Relaxed structures: Fm-3m Pt(110) on Pnma ZrGe(001)

5 cells of Pt(110) on 2 of ZrGe(001), with [001] along [010]; the film is strained by +1.8% and −0.8% in the plane and −0.3% along its normal. The learned potential PET-MAD placed the film on the substrate, for up to three pairs of terminations. DFT then relaxed up to 6 Å on each side of the interface, with the rest of the substrate held and the rest of the film rigid, and the same atoms of each slab alone.

The interface (Ge20Pt45Zr20), relaxed in r2SCAN+rVV10:
85
Lattice="3.9027 0 0 0 14.1611 0 0 0 38.4" pbc="T T F"
Ge 2.931 0.283 6.893
Ge 2.931 7.364 6.893
Zr 0.978 2.118 6.968
Zr 0.978 9.199 6.968
Ge 2.933 3.96 7.494
Ge 2.933 11.041 7.494
Zr 0.979 5.829 8.069
Zr 0.979 12.909 8.069
Zr 2.929 1.296 9.508
Zr 2.929 8.376 9.508
Ge 0.976 3.258 9.553
Ge 0.976 10.338 9.553
Ge 0.979 6.761 10.656
Ge 0.979 13.841 10.656
Zr 2.93 4.811 10.756
Zr 2.93 11.891 10.756
Zr 0.976 2.29 12.172
Zr 0.976 9.371 12.172
Ge 2.927 0.342 12.287
Ge 2.927 7.423 12.287
Ge 2.927 3.882 13.344
Ge 2.927 10.963 13.344
Zr 0.976 5.831 13.459
Zr 0.976 12.911 13.459
Zr 2.927 1.277 14.845
Zr 2.927 8.318 14.934
Ge 0.976 3.231 14.951
Ge 0.976 10.248 15.133
Ge 0.976 13.835 15.987
Ge 0.976 6.706 16.134
Zr 2.927 4.786 16.185
Zr 2.927 11.939 16.166
Ge 2.927 0.368 17.496
Zr 0.976 2.248 17.462
Ge 2.926 7.37 17.757
Ge 2.927 3.603 18.671
Ge 2.927 11.299 18.711
Zr 0.975 5.587 19.063
Zr 0.975 9.141 19.051
Zr 0.976 13.383 19.068
Pt 2.929 1.318 19.807
Pt 2.926 7.324 20.271
Pt 2.926 10.034 20.743
Pt 2.926 4.52 20.825
Pt 2.927 12.768 20.786
Pt 0.976 0.289 21.693
Pt 0.975 2.966 21.843
Pt 0.975 5.893 21.939
Pt 0.975 8.59 21.897
Pt 0.975 11.468 22.142
Pt 2.926 1.574 23.192
Pt 2.926 7.212 23.32
Pt 2.926 4.372 23.42
Pt 2.926 10.031 23.438
Pt 2.926 12.969 23.413
Pt 0.975 0.2 24.682
Pt 0.975 2.947 24.713
Pt 0.975 5.808 24.75
Pt 0.975 8.619 24.732
Pt 0.975 11.497 24.805
Pt 2.926 1.568 26.141
Pt 2.926 4.4 26.141
Pt 2.926 7.232 26.141
Pt 2.926 10.065 26.141
Pt 2.926 12.897 26.141
Pt 0.975 0.152 27.496
Pt 0.975 2.984 27.496
Pt 0.975 5.816 27.496
Pt 0.975 8.649 27.496
Pt 0.975 11.481 27.496
Pt 2.927 1.569 28.874
Pt 2.927 4.401 28.874
Pt 2.927 7.233 28.874
Pt 2.927 10.066 28.874
Pt 2.927 12.898 28.874
Pt 0.98 0.152 30.368
Pt 0.98 2.984 30.368
Pt 0.98 5.816 30.368
Pt 0.98 8.649 30.368
Pt 0.98 11.481 30.368
Pt 2.933 1.567 31.54
Pt 2.933 4.399 31.54
Pt 2.933 7.231 31.54
Pt 2.933 10.064 31.54
Pt 2.933 12.896 31.54

The strained slab of Fm-3m Pt(110) alone (Pt45), relaxed in r2SCAN+rVV10:
45
Lattice="3.9027 0 0 0 14.1611 0 0 0 24" pbc="T T F"
Pt 2.93 1.587 6.636
Pt 2.93 4.419 6.636
Pt 2.93 7.251 6.636
Pt 2.93 10.083 6.636
Pt 2.93 12.915 6.636
Pt 0.979 0.17 7.79
Pt 0.979 3.002 7.79
Pt 0.979 5.834 7.79
Pt 0.979 8.666 7.79
Pt 0.979 11.499 7.79
Pt 2.928 1.585 9.291
Pt 2.928 4.417 9.291
Pt 2.928 7.249 9.291
Pt 2.928 10.081 9.291
Pt 2.928 12.914 9.291
Pt 0.977 0.168 10.619
Pt 0.977 3.001 10.619
Pt 0.977 5.833 10.619
Pt 0.977 8.665 10.619
Pt 0.977 11.497 10.619
Pt 2.927 1.585 12.009
Pt 2.927 4.417 12.009
Pt 2.927 7.249 12.009
Pt 2.927 10.081 12.009
Pt 2.927 12.914 12.009
Pt 0.976 0.169 13.364
Pt 0.976 3.001 13.364
Pt 0.976 5.833 13.364
Pt 0.976 8.665 13.364
Pt 0.976 11.498 13.364
Pt 2.929 1.585 14.742
Pt 2.929 4.418 14.742
Pt 2.929 7.25 14.742
Pt 2.929 10.082 14.742
Pt 2.929 12.914 14.742
Pt 0.981 0.169 16.235
Pt 0.981 3.001 16.235
Pt 0.981 5.833 16.235
Pt 0.981 8.665 16.235
Pt 0.981 11.498 16.235
Pt 2.934 1.584 17.408
Pt 2.934 4.416 17.408
Pt 2.934 7.248 17.408
Pt 2.934 10.08 17.408
Pt 2.934 12.913 17.408
